Relaxed structures: F-43m CdTe(110) on Fd-3m MgAl2O4(110)

3 cells of CdTe(110) on 2 of MgAl2O4(110), with [1-1-2] along [001]; the film is strained by +0.9% and +0.9% in the plane and −0.6% along its normal. The learned potential PET-MAD placed the film on the substrate, for up to three pairs of terminations. DFT then relaxed up to 6 Å on each side of the interface, with the rest of the substrate held and the rest of the film rigid, and the same atoms of each slab alone.

The interface (56 Al, 30 Cd, 28 Mg, 112 O and 30 Te atoms), relaxed in r2SCAN+rVV10:
256
Lattice="0 8.0617 0 -11.401 0 0 0 0 56" pbc="T T F"
O -7.704 4.549 6.758
O -2.004 4.549 6.758
O -8.472 1.198 6.963
O -2.772 1.198 6.963
Al -8.395 3.001 7.091
Al -2.694 3.001 7.091
O -9.925 2.97 8.021
O -4.225 2.97 8.021
Mg -5.924 4.125 8.01
Mg -0.223 4.125 8.01
Mg -8.451 5.984 7.957
Mg -2.751 5.984 7.957
Al -9.83 0.89 8.238
Al -4.129 0.89 8.238
O -9.999 7.169 8.166
O -4.298 7.169 8.166
O -7.023 7.204 8.274
O -1.322 7.204 8.274
Al -7.235 0.88 8.379
Al -1.535 0.88 8.379
O -7.191 2.736 8.422
O -1.491 2.736 8.422
O -11.335 0.906 9.298
O -5.634 0.906 9.298
Al -11.342 6.991 9.45
Al -5.642 6.991 9.45
O -8.62 1.151 9.58
O -2.92 1.151 9.58
Al -8.533 3.035 9.725
Al -2.833 3.035 9.725
O -8.538 4.902 9.706
O -2.838 4.902 9.706
O -11.397 5.119 9.678
O -5.697 5.119 9.678
Mg -11.393 1.99 10.962
Mg -5.693 1.99 10.962
O -9.838 3.14 11.02
O -4.138 3.14 11.02
Al -9.982 5.048 10.986
Al -4.281 5.048 10.986
Al -7.115 5.063 10.999
Al -1.414 5.063 10.999
O -10.142 6.923 10.991
O -6.945 6.942 11.011
O -4.442 6.923 10.991
O -1.244 6.942 11.011
O -7.262 3.13 11.072
O -1.561 3.13 11.072
Mg -8.552 7.974 11.065
Mg -2.851 7.974 11.065
O -8.551 4.93 12.274
O -2.85 4.93 12.274
O -5.7 5.147 12.274
O 0 5.147 12.274
Al -8.551 3.023 12.427
Al -2.85 3.023 12.427
Al -5.7 7.054 12.427
Al 0 7.054 12.427
O -5.7 0.899 12.58
O 0 0.899 12.58
O -8.551 1.116 12.58
O -2.85 1.116 12.58
Al -9.976 1.008 13.852
Al -7.126 1.008 13.852
Al -4.275 1.008 13.852
Al -1.425 1.008 13.852
O -9.823 2.915 13.852
O -7.279 2.915 13.852
O -4.122 2.915 13.852
O -1.578 2.915 13.852
Mg -5.7 4.031 13.852
Mg 0 4.031 13.852
Mg -8.551 6.046 13.852
Mg -2.85 6.046 13.852
O -10.129 7.162 13.852
O -6.972 7.162 13.852
O -4.429 7.162 13.852
O -1.272 7.162 13.852
O -5.7 0.899 15.124
O 0 0.899 15.124
O -8.551 1.116 15.124
O -2.85 1.116 15.124
Al -8.551 3.023 15.277
Al -2.85 3.023 15.277
Al -5.7 7.054 15.277
Al 0 7.054 15.277
O -8.551 4.93 15.43
O -2.85 4.93 15.43
O -5.7 5.147 15.43
O 0 5.147 15.43
Mg -8.551 0 16.702
Mg -2.85 0 16.702
Mg -5.7 2.015 16.702
Mg 0 2.015 16.702
O -9.823 3.131 16.702
O -7.279 3.131 16.702
O -4.122 3.131 16.702
O -1.578 3.131 16.702
Al -9.976 5.039 16.702
Al -7.126 5.039 16.702
Al -4.275 5.039 16.702
Al -1.425 5.039 16.702
O -10.129 6.946 16.702
O -6.972 6.946 16.702
O -4.429 6.946 16.702
O -1.272 6.946 16.702
O -8.551 4.93 17.974
O -2.85 4.93 17.974
O -5.7 5.147 17.974
O 0 5.147 17.974
Al -8.551 3.023 18.127
Al -2.85 3.023 18.127
Al -5.7 7.054 18.127
Al 0 7.054 18.127
O -5.7 0.899 18.28
O 0 0.899 18.28
O -8.551 1.116 18.28
O -2.85 1.116 18.28
Al -9.976 1.008 19.552
Al -7.126 1.008 19.552
Al -4.275 1.008 19.552
Al -1.425 1.008 19.552
O -9.823 2.915 19.552
O -7.279 2.915 19.552
O -4.122 2.915 19.552
O -1.578 2.915 19.552
Mg -5.7 4.031 19.552
Mg 0 4.031 19.552
Mg -8.551 6.046 19.552
Mg -2.85 6.046 19.552
O -10.129 7.162 19.552
O -6.972 7.162 19.552
O -4.429 7.162 19.552
O -1.272 7.162 19.552
O -5.7 0.899 20.824
O 0 0.899 20.824
O -8.551 1.116 20.824
O -2.85 1.116 20.824
Al -8.551 3.023 20.977
Al -2.85 3.023 20.977
Al -5.7 7.054 20.977
Al 0 7.054 20.977
O -8.551 4.93 21.131
O -2.85 4.93 21.131
O -5.7 5.147 21.131
O 0 5.147 21.131
O -4.122 3.138 22.348
Mg -8.547 7.979 22.339
Mg -5.698 2.034 22.406
O -9.841 3.134 22.411
O -7.278 3.138 22.363
O -1.557 3.141 22.403
Al -9.97 5.047 22.407
Al -7.114 5.047 22.415
Al -4.292 5.048 22.403
Al -1.43 5.056 22.401
O -10.16 6.947 22.43
O -6.959 6.92 22.38
O -4.438 6.924 22.379
O -1.239 6.949 22.424
Mg -2.851 7.989 22.354
Mg 0 1.971 22.459
Al -2.881 3.062 23.729
O -8.548 4.915 23.693
O -2.874 4.933 23.673
O -11.396 5.107 23.707
O -5.698 5.109 23.724
O -8.613 1.146 23.829
O -2.781 1.17 23.849
Al -8.516 3.041 23.758
O -5.682 0.852 23.949
Al -5.679 6.987 23.897
Al -11.39 6.952 23.984
O -0.009 1.065 24.294
Al -7.197 0.887 24.999
Al -4.193 0.906 25.035
O -4.31 2.754 25.043
O -7.143 2.712 25.09
O -7.015 7.216 25.118
O -4.317 7.218 25.125
Al -1.587 0.841 25.171
Al -9.807 0.879 25.169
Mg -11.381 3.961 25.226
O -1.378 7.149 25.17
O -10.026 7.165 25.206
O -9.751 2.947 25.331
O -1.689 3.138 25.296
Mg -8.425 5.988 25.4
Mg -2.929 5.955 25.378
Mg -5.799 4.18 25.511
Al -3.129 3.017 26.347
O -8.456 1.081 26.437
O -2.826 1.234 26.457
Al -8.319 3.058 26.471
O -7.593 4.654 26.58
O -3.879 4.576 26.702
Te -5.275 0.286 28.233
Te -1.123 5.662 28.244
Cd -8.016 0.218 28.522
Cd -4.051 5.822 28.512
Te -9.222 2.768 28.991
Cd -0.537 3.228 29.31
Cd -4.514 1.467 30.631
Te -5.099 4.261 30.668
Cd -0.408 6.821 30.721
Te -9.001 6.882 30.749
Te -1.639 1.334 30.919
Cd -7.891 4.323 30.878
Cd -8.062 0.172 33.047
Te -5.225 0.156 33.047
Te -9.026 2.843 33.047
Cd -0.461 2.859 33.047
Cd -4.261 5.547 33.047
Te -1.425 5.53 33.047
Cd -4.261 1.516 35.34
Te -1.425 1.499 35.34
Cd -8.062 4.203 35.34
Te -5.225 4.187 35.34
Te -9.026 6.874 35.34
Cd -0.461 6.89 35.34
Cd -8.062 0.172 37.633
Te -5.225 0.156 37.633
Te -9.026 2.843 37.633
Cd -0.461 2.859 37.633
Cd -4.261 5.547 37.633
Te -1.425 5.53 37.633
Cd -4.261 1.516 39.926
Te -1.425 1.499 39.926
Cd -8.062 4.203 39.926
Te -5.225 4.187 39.926
Te -9.026 6.874 39.926
Cd -0.461 6.89 39.926
Cd -8.062 0.172 42.219
Te -5.225 0.156 42.219
Te -9.026 2.843 42.219
Cd -0.461 2.859 42.219
Cd -4.261 5.547 42.219
Te -1.425 5.53 42.219
Cd -4.261 1.516 44.512
Te -1.425 1.499 44.512
Cd -8.062 4.203 44.512
Te -5.225 4.187 44.512
Te -9.026 6.874 44.512
Cd -0.461 6.89 44.512
Te -5.246 0.119 46.766
Te -9.047 2.806 46.766
Te -1.446 5.493 46.766
Cd -8.09 0.125 46.876
Cd -0.49 2.812 46.876
Cd -4.29 5.5 46.876
Cd -3.982 1.898 48.483
Cd -7.782 4.585 48.483
Cd -0.181 7.272 48.483
Te -1.333 1.617 49.272
Te -5.133 4.304 49.272
Te -8.933 6.991 49.272

The strained slab of F-43m CdTe(110) alone (30 Cd and 30 Te atoms), relaxed in r2SCAN+rVV10:
60
Lattice="0 8.0617 0 -11.401 0 0 0 0 34.56" pbc="T T F"
Te -5.122 0.262 6.789
Te -8.922 2.948 6.788
Te -1.322 5.636 6.79
Cd -7.772 0.542 7.577
Cd -0.171 3.23 7.577
Cd -3.971 5.917 7.578
Cd -4.279 1.457 9.184
Cd -8.08 4.144 9.184
Cd -0.479 6.832 9.184
Te -1.435 1.45 9.295
Te -5.236 4.137 9.295
Te -9.037 6.824 9.295
Te -5.215 0.143 11.546
Cd -8.052 0.16 11.547
Te -9.016 2.83 11.546
Cd -0.451 2.847 11.547
Cd -4.252 5.534 11.547
Te -1.415 5.518 11.546
Cd -4.252 1.503 13.84
Te -1.415 1.487 13.839
Cd -8.052 4.191 13.84
Te -5.215 4.174 13.839
Te -9.016 6.861 13.839
Cd -0.451 6.878 13.84
Te -5.215 0.143 16.133
Cd -8.052 0.16 16.133
Te -9.016 2.83 16.133
Cd -0.451 2.847 16.133
Cd -4.252 5.534 16.133
Te -1.415 5.518 16.133
Cd -4.252 1.503 18.426
Te -1.415 1.487 18.425
Cd -8.052 4.191 18.426
Te -5.215 4.174 18.425
Te -9.016 6.861 18.425
Cd -0.451 6.878 18.426
Te -5.215 0.143 20.719
Cd -8.052 0.16 20.719
Te -9.016 2.83 20.719
Cd -0.451 2.847 20.719
Cd -4.252 5.534 20.719
Te -1.415 5.518 20.719
Cd -4.252 1.503 23.012
Te -1.415 1.487 23.012
Cd -8.052 4.191 23.012
Te -5.215 4.174 23.012
Te -9.016 6.861 23.012
Cd -0.451 6.878 23.012
Te -5.236 0.106 25.265
Te -9.037 2.793 25.265
Te -1.436 5.481 25.265
Cd -8.081 0.113 25.376
Cd -0.48 2.8 25.376
Cd -4.28 5.487 25.376
Cd -3.972 1.886 26.983
Cd -7.772 4.573 26.983
Cd -0.171 7.26 26.983
Te -1.323 1.604 27.772
Te -5.123 4.292 27.772
Te -8.923 6.979 27.772
